Relaxed structures from a DFT study of the perfect screw dislocation in C (Fd-3m)

They can include metastable forms and reference structures, such as a clean host or a free molecule. Learned potentials proposed many of the starting structures, and made any amorphous part.

A clean dipole's atoms and cell (C576), relaxed in r2SCAN:
576
Lattice="13.3965 -12.3835 1.5231 13.0287 12.3835 -1.1962 0 0 10.0687" pbc="T T T"
C 8.707 4.34 -0.362
C 8.724 5.882 -0.368
C 18.985 6.446 -0.419
C 17.518 5.951 -0.309
C 10.191 6.407 -0.26
C 16.066 3.892 -0.176
C 13.126 5.931 -0.176
C 14.584 6.462 -0.194
C 10.191 7.952 -0.241
C 14.572 8.007 -0.186
C 11.644 8.486 -0.179
C 16.032 8.534 -0.22
C 11.695 3.849 -0.119
C 13.141 4.388 -0.13
C 11.629 10.034 -0.116
C 13.072 10.569 -0.08
C 3.646 0.301 0.048
C 14.635 1.818 -0.003
C 11.756 2.301 0.019
C 13.03 12.12 0.021
C 10.358 1.764 0.084
C 10.363 0.197 0.215
C 3.594 1.84 0.166
C 8.965 -0.382 0.324
C 25.688 0.247 0.315
C 18.906 0.325 0.317
C 5.057 2.348 0.286
C 8.915 -1.897 0.443
C 5.028 3.896 0.392
C 21.259 1.743 0.535
C 22.709 2.285 0.504
C 6.493 4.374 0.548
C 7.435 -3.932 0.624
C 7.444 -2.431 0.559
C 6.505 5.924 0.619
C 5.955 -4.397 0.773
C 19.731 4.383 0.792
C 19.73 5.924 0.789
C 7.981 6.41 0.821
C 19.182 -4.42 0.881
C 2.981 -2.298 1.041
C 4.436 -1.758 1.012
C 18.248 2.409 1.025
C 9.487 3.819 1.036
C 18.252 3.913 0.951
C 10.929 5.903 1.036
C 16.782 6.469 0.986
C 16.774 8.016 0.993
C 9.45 8.465 0.993
C 20.655 -3.916 1.085
C 8.207 1.691 1.144
C 13.878 3.876 1.145
C 10.941 4.36 1.084
C 15.332 4.404 1.09
C 15.32 5.949 1.051
C 12.387 6.436 1.07
C 12.377 7.98 1.08
C 13.831 8.513 1.092
C 20.671 -2.362 1.164
C 16.8 1.839 1.17
C 13.905 2.328 1.247
C 13.808 10.058 1.153
C 22.112 -1.859 1.33
C 6.805 -0.347 1.267
C 4.365 -0.198 1.319
C 1.432 0.27 1.258
C 16.769 0.271 1.329
C 12.467 1.791 1.308
C 9.58 2.273 1.269
C 15.369 -0.244 1.414
C 12.496 0.24 1.429
C 2.833 2.358 1.423
C 11.061 -0.3 1.497
C 22.053 -0.318 1.471
C 8.192 0.192 1.492
C 23.503 0.225 1.547
C 12.615 -10.585 1.616
C 14.055 -10.051 1.647
C 13.994 -2.327 1.596
C 11.076 -1.846 1.608
C 15.442 -1.788 1.57
C 5.744 1.906 1.637
C 14.038 -8.503 1.715
C 11.114 -8.021 1.737
C 12.562 -5.946 1.734
C 12.554 -4.404 1.704
C 14.01 -3.869 1.695
C 9.625 -2.381 1.695
C 23.456 1.774 1.703
C 9.656 -8.547 1.773
C 15.488 -7.969 1.766
C 11.104 -6.476 1.755
C 15.486 -6.425 1.793
C 9.629 -3.917 1.763
C 6.701 -1.833 1.804
C 8.168 -5.966 1.876
C 16.946 -5.896 1.88
C 8.166 -4.431 1.853
C 16.95 -4.355 1.865
C 5.718 0.415 1.856
C 20.481 2.303 1.948
C 7.22 3.922 1.893
C 18.424 -3.856 2.031
C 18.462 -2.33 1.996
C 7.145 2.433 2.001
C 20.481 3.849 1.978
C 5.213 -3.858 2.097
C 5.217 -2.304 2.117
C 18.929 0.379 2.124
C 18.986 6.451 2.099
C 18.994 1.868 2.212
C 8.715 4.355 2.166
C 17.523 4.414 2.246
C 8.724 5.899 2.152
C 17.518 5.954 2.214
C 16.063 3.897 2.343
C 13.124 5.929 2.338
C 10.189 6.415 2.256
C 14.582 6.46 2.32
C 10.183 7.96 2.275
C 14.571 8.004 2.329
C 11.639 8.489 2.337
C 16.03 8.531 2.295
C 21.385 -4.44 2.383
C 19.92 -1.852 2.395
C 2.223 -1.791 2.355
C 16.074 2.354 2.43
C 11.684 3.846 2.396
C 13.137 4.384 2.384
C 11.619 10.037 2.4
C 13.066 10.57 2.438
C 2.149 -0.24 2.494
C 14.633 1.822 2.517
C 11.713 2.301 2.539
C 13.024 12.12 2.545
C 22.837 -2.373 2.593
C 17.56 -0.201 2.608
C 3.547 0.292 2.561
C 14.648 0.271 2.645
C 10.256 1.753 2.603
C 24.284 -1.839 2.673
C 13.22 -0.267 2.706
C 10.3 0.215 2.731
C 3.535 1.861 2.679
C 13.244 -1.817 2.822
C 8.842 -0.296 2.838
C 24.252 -0.288 2.78
C 21.364 0.209 2.804
C 25.689 0.247 2.826
C 4.937 2.435 2.801
C 14.792 -10.561 2.883
C 11.875 -10.076 2.904
C 11.802 -2.355 2.87
C 16.173 -2.292 2.923
C 19.992 -0.367 2.886
C 4.99 3.951 2.909
C 11.851 -8.529 2.972
C 16.221 -8.478 3.03
C 13.305 -7.997 2.979
C 13.295 -6.452 2.999
C 10.369 -5.968 3.03
C 14.751 -5.918 3.026
C 10.362 -4.43 3.003
C 14.744 -4.374 2.996
C 11.818 -3.898 2.951
C 16.202 -3.838 3.047
C 8.875 -1.847 2.954
C 17.601 -1.733 2.981
C 22.707 2.293 3.025
C 8.915 -8.029 3.081
C 17.674 -7.949 3.137
C 8.907 -6.487 3.094
C 7.421 -3.894 3.135
C 7.419 -2.336 3.071
C 21.258 1.76 3.063
C 6.465 4.482 3.067
C 6.486 5.984 3.142
C 17.679 -6.411 3.183
C 19.147 -5.909 3.343
C 5.954 -4.386 3.29
C 19.731 4.377 3.309
C 19.728 5.922 3.304
C 7.976 6.431 3.344
C 19.158 -4.374 3.39
C 4.433 -1.772 3.515
C 18.263 2.334 3.548
C 18.264 3.887 3.473
C 16.779 6.474 3.503
C 16.771 8.016 3.51
C 9.445 8.474 3.513
C 20.645 -3.929 3.594
C 2.981 -2.307 3.554
C 5.699 0.361 3.64
C 9.485 3.804 3.564
C 10.941 4.351 3.603
C 15.326 4.414 3.604
C 10.928 5.9 3.551
C 15.317 5.954 3.566
C 12.388 6.435 3.585
C 12.377 7.98 3.594
C 13.833 8.513 3.607
C 20.641 -2.435 3.681
C 16.803 1.853 3.689
C 13.873 3.881 3.658
C 13.812 10.06 3.667
C 22.101 -1.867 3.848
C 4.327 -0.22 3.75
C 1.433 0.271 3.785
C 16.829 0.325 3.847
C 12.463 1.795 3.812
C 13.896 2.336 3.754
C 7.102 2.394 3.779
C 15.378 -0.228 3.926
C 12.481 0.243 3.931
C 9.543 2.25 3.87
C 11.054 -0.298 3.998
C 22.128 -0.305 3.994
C 5.708 1.861 3.981
C 2.834 2.359 3.954
C 12.617 -10.586 4.132
C 13.959 -2.32 4.109
C 11.064 -1.847 4.112
C 15.39 -1.78 4.089
C 23.532 0.223 4.07
C 14.061 -10.052 4.164
C 14.04 -8.504 4.232
C 12.548 -4.404 4.222
C 13.998 -3.867 4.214
C 9.62 -2.38 4.197
C 8.162 0.145 4.179
C 23.461 1.775 4.219
C 9.656 -8.544 4.292
C 11.114 -8.019 4.256
C 15.492 -7.971 4.283
C 11.102 -6.476 4.273
C 15.485 -6.426 4.312
C 12.559 -5.946 4.253
C 9.626 -3.917 4.266
C 7.211 3.874 4.318
C 8.167 -5.967 4.385
C 16.944 -5.898 4.401
C 8.164 -4.428 4.36
C 16.939 -4.353 4.391
C 6.694 -1.875 4.405
C 8.185 1.636 4.394
C 6.762 -0.383 4.516
C 20.466 2.298 4.476
C 20.473 3.848 4.499
C 5.205 -3.86 4.617
C 18.394 -3.835 4.581
C 5.206 -2.311 4.647
C 18.393 -2.31 4.621
C 18.984 6.449 4.615
C 19.95 -0.407 4.695
C 8.706 4.345 4.665
C 8.722 5.888 4.66
C 17.517 5.956 4.725
C 18.98 1.832 4.807
C 17.519 4.424 4.756
C 10.191 6.41 4.769
C 14.583 6.462 4.838
C 10.189 7.956 4.787
C 14.572 8.006 4.847
C 11.643 8.487 4.85
C 16.032 8.534 4.814
C 21.379 -4.42 4.909
C 19.867 -1.881 4.868
C 2.234 -1.789 4.871
C 16.06 2.384 4.94
C 11.694 3.849 4.913
C 16.055 3.912 4.855
C 13.14 4.389 4.902
C 13.126 5.931 4.856
C 11.627 10.035 4.911
C 13.071 10.569 4.949
C 2.19 -0.241 5.016
C 14.617 1.836 5.028
C 22.825 -2.368 5.114
C 3.646 0.301 5.082
C 10.356 1.764 5.116
C 11.754 2.302 5.051
C 13.03 12.12 5.052
C 24.277 -1.836 5.193
C 13.198 -0.26 5.214
C 17.468 -0.164 5.179
C 10.361 0.197 5.247
C 21.313 0.189 5.241
C 14.626 0.289 5.15
C 3.595 1.84 5.199
C 13.213 -1.812 5.334
C 24.25 -0.286 5.304
C 25.684 0.246 5.349
C 18.873 0.35 5.334
C 5.058 2.347 5.318
C 14.791 -10.561 5.413
C 11.876 -10.074 5.421
C 11.784 -2.35 5.386
C 16.072 -2.277 5.398
C 8.964 -0.381 5.356
C 5.031 3.895 5.423
C 11.852 -8.529 5.488
C 13.305 -7.996 5.496
C 13.293 -6.452 5.516
C 10.365 -5.966 5.548
C 14.749 -5.918 5.544
C 10.357 -4.423 5.521
C 14.736 -4.375 5.516
C 11.809 -3.896 5.469
C 8.914 -1.896 5.476
C 22.705 2.285 5.538
C 16.222 -8.476 5.558
C 8.911 -8.029 5.599
C 8.904 -6.482 5.612
C 16.187 -3.828 5.56
C 7.444 -2.431 5.593
C 17.43 -1.665 5.571
C 21.251 1.747 5.569
C 6.497 4.37 5.572
C 6.514 5.915 5.647
C 17.676 -7.945 5.667
C 17.684 -6.406 5.714
C 7.435 -3.931 5.657
C 5.956 -4.395 5.807
C 19.73 4.388 5.827
C 19.73 5.927 5.823
C 7.989 6.407 5.85
C 19.15 -5.894 5.883
C 19.166 -4.34 5.957
C 4.436 -1.759 6.045
C 18.251 3.926 5.986
C 16.781 6.471 6.022
C 16.774 8.018 6.028
C 9.463 8.465 6.021
C 20.636 -3.887 6.128
C 2.981 -2.298 6.074
C 18.241 2.429 6.058
C 9.489 3.817 6.068
C 10.942 4.359 6.117
C 15.327 4.415 6.128
C 10.931 5.902 6.067
C 15.318 5.954 6.087
C 12.388 6.436 6.102
C 12.378 7.98 6.111
C 13.832 8.512 6.125
C 20.607 -2.343 6.236
C 8.208 1.689 6.176
C 16.77 1.902 6.196
C 13.874 3.882 6.181
C 13.809 10.057 6.184
C 6.806 -0.348 6.302
C 1.432 0.269 6.291
C 16.717 0.395 6.335
C 12.462 1.796 6.344
C 9.58 2.272 6.301
C 13.897 2.338 6.284
C 22.081 -1.848 6.371
C 4.365 -0.199 6.353
C 15.324 -0.203 6.436
C 11.056 -0.298 6.534
C 22.038 -0.312 6.508
C 8.193 0.191 6.525
C 12.486 0.246 6.466
C 2.833 2.355 6.456
C 12.613 -10.586 6.65
C 13.926 -2.318 6.622
C 11.067 -1.845 6.646
C 15.315 -1.777 6.576
C 23.496 0.226 6.581
C 14.054 -10.051 6.681
C 14.038 -8.502 6.749
C 12.544 -4.405 6.74
C 13.989 -3.866 6.73
C 9.622 -2.38 6.732
C 23.453 1.775 6.736
C 5.745 1.903 6.67
C 9.653 -8.547 6.807
C 11.112 -8.021 6.772
C 15.49 -7.968 6.8
C 11.101 -6.477 6.79
C 15.488 -6.421 6.829
C 12.557 -5.947 6.77
C 9.627 -3.916 6.798
C 6.702 -1.833 6.839
C 8.168 -5.964 6.911
C 16.953 -5.892 6.919
C 8.165 -4.429 6.888
C 16.968 -4.347 6.925
C 5.719 0.413 6.889
C 7.226 3.912 6.926
C 20.482 2.304 6.979
C 7.148 2.426 7.03
C 20.482 3.85 7.012
C 5.213 -3.857 7.131
C 18.931 0.382 7.122
C 18.986 6.452 7.135
C 18.467 -3.869 7.226
C 5.217 -2.304 7.152
C 17.494 -1.632 7.241
C 18.996 1.87 7.236
C 8.72 4.349 7.199
C 8.734 5.89 7.185
C 17.522 4.419 7.284
C 17.519 5.957 7.251
C 10.195 6.411 7.289
C 10.194 7.955 7.307
C 16.03 8.531 7.33
C 21.402 -4.443 7.416
C 2.224 -1.792 7.388
C 11.684 3.847 7.432
C 16.061 3.908 7.387
C 13.137 4.386 7.421
C 13.124 5.929 7.375
C 14.582 6.461 7.357
C 14.571 8.004 7.365
C 11.646 8.488 7.369
C 11.629 10.035 7.431
C 2.149 -0.241 7.527
C 17.532 -0.146 7.495
C 16.07 2.372 7.471
C 13.072 10.569 7.47
C 22.857 -2.372 7.621
C 19.986 -1.86 7.576
C 3.548 0.29 7.595
C 10.256 1.753 7.64
C 14.63 1.833 7.557
C 11.713 2.302 7.576
C 13.027 12.12 7.578
C 24.295 -1.838 7.698
C 13.216 -0.261 7.746
C 14.642 0.284 7.682
C 3.535 1.858 7.713
C 18.596 -2.399 7.807
C 16.148 -2.261 7.8
C 24.256 -0.286 7.81
C 10.301 0.216 7.768
C 21.366 0.212 7.848
C 4.938 2.429 7.836
C 14.793 -10.562 7.917
C 11.874 -10.076 7.938
C 11.798 -2.353 7.915
C 13.234 -1.812 7.864
C 8.842 -0.296 7.874
C 25.692 0.248 7.857
C 4.992 3.94 7.944
C 11.851 -8.528 8.006
C 13.305 -7.996 8.013
C 13.296 -6.45 8.032
C 10.362 -4.429 8.04
C 14.745 -4.367 8.025
C 11.816 -3.897 7.989
C 8.876 -1.846 7.992
C 19.995 -0.363 7.957
C 16.222 -8.482 8.063
C 8.915 -8.028 8.115
C 8.907 -6.486 8.129
C 10.368 -5.968 8.066
C 14.754 -5.915 8.058
C 16.204 -3.819 8.057
C 7.42 -2.335 8.107
C 21.259 1.761 8.1
C 22.708 2.295 8.06
C 6.476 4.457 8.106
C 17.676 -7.959 8.169
C 17.69 -6.429 8.217
C 7.421 -3.893 8.17
C 6.505 5.939 8.182
C 5.955 -4.385 8.326
C 19.732 4.375 8.344
C 19.729 5.921 8.339
C 19.181 -5.972 8.387
C 7.992 6.409 8.382
C 19.214 -4.49 8.454
C 4.433 -1.772 8.55
C 18.267 3.881 8.508
C 16.779 6.474 8.539
C 16.771 8.016 8.546
C 20.699 -3.958 8.643
C 2.98 -2.307 8.588
C 18.273 2.321 8.58
C 9.486 3.802 8.601
C 10.942 4.351 8.64
C 15.328 4.412 8.646
C 10.929 5.898 8.588
C 15.318 5.953 8.606
C 12.388 6.434 8.622
C 12.379 7.98 8.631
C 9.468 8.463 8.551
C 13.834 8.513 8.643
C 20.775 -2.442 8.742
C 5.699 0.359 8.677
C 16.824 1.825 8.716
C 13.875 3.88 8.698
C 13.812 10.06 8.703
C 4.326 -0.221 8.785
C 1.434 0.27 8.819
C 16.87 0.269 8.844
C 13.901 2.334 8.795
C 7.103 2.387 8.822
C 22.169 -1.874 8.892
C 12.467 1.795 8.852
C 9.544 2.249 8.907
C 11.059 -0.298 9.038
C 22.15 -0.305 9.03
C 15.413 -0.238 8.951
C 12.488 0.243 8.972
C 5.708 1.857 9.018
C 2.834 2.357 8.988
C 14.004 -2.321 9.138
C 15.472 -1.771 9.083
C 23.544 0.226 9.104
C 12.618 -10.586 9.165
C 14.062 -10.052 9.197
C 14.013 -3.864 9.246
C 9.624 -2.379 9.237
C 11.071 -1.846 9.154
C 8.163 0.144 9.216
C 9.657 -8.543 9.326
C 14.041 -8.505 9.265
C 11.115 -8.018 9.29
C 15.493 -7.974 9.315
C 11.104 -6.474 9.307
C 15.489 -6.43 9.342
C 12.563 -5.944 9.287
C 12.555 -4.4 9.256
C 9.628 -3.917 9.303
C 23.467 1.777 9.253
C 8.168 -5.967 9.42
C 16.95 -5.91 9.426
C 8.165 -4.428 9.395
C 16.968 -4.37 9.421
C 6.695 -1.876 9.441
C 8.186 1.633 9.433
C 7.214 3.865 9.362
C 18.588 -2.47 9.477
C 20.473 2.292 9.511
C 20.475 3.845 9.534
C 18.476 -3.955 9.626
C 6.763 -0.385 9.552
C 5.205 -3.86 9.653
C 5.205 -2.311 9.682
C 19.985 -0.43 9.747
C 18.994 1.814 9.843
C 17.523 4.414 9.791
C 21.409 -4.445 9.947
C 19.987 -1.929 9.894
C 2.234 -1.789 9.906
C 16.08 2.342 9.978
C 2.189 -0.241 10.051
C 22.87 -2.373 10.152
C 24.299 -1.839 10.23
C 17.553 -0.26 10.205
C 14.661 0.268 10.187
C 13.224 -0.268 10.251
C 24.26 -0.286 10.339
C 21.335 0.182 10.277
C 14.792 -10.562 10.447
C 11.809 -2.352 10.424
C 16.21 -2.312 10.439
C 13.263 -1.814 10.372
C 17.649 -1.791 10.427
C 11.879 -10.073 10.455
C 11.855 -8.527 10.522
C 13.307 -7.996 10.529
C 13.297 -6.451 10.549
C 14.751 -4.376 10.542
C 11.82 -3.895 10.504
C 16.221 -8.48 10.592
C 8.913 -8.029 10.634
C 8.905 -6.482 10.647
C 10.368 -5.965 10.582
C 14.754 -5.919 10.575
C 10.361 -4.422 10.556
C 16.212 -3.849 10.59
C 17.675 -7.953 10.701
C 17.685 -6.421 10.747
C 19.165 -5.937 10.912
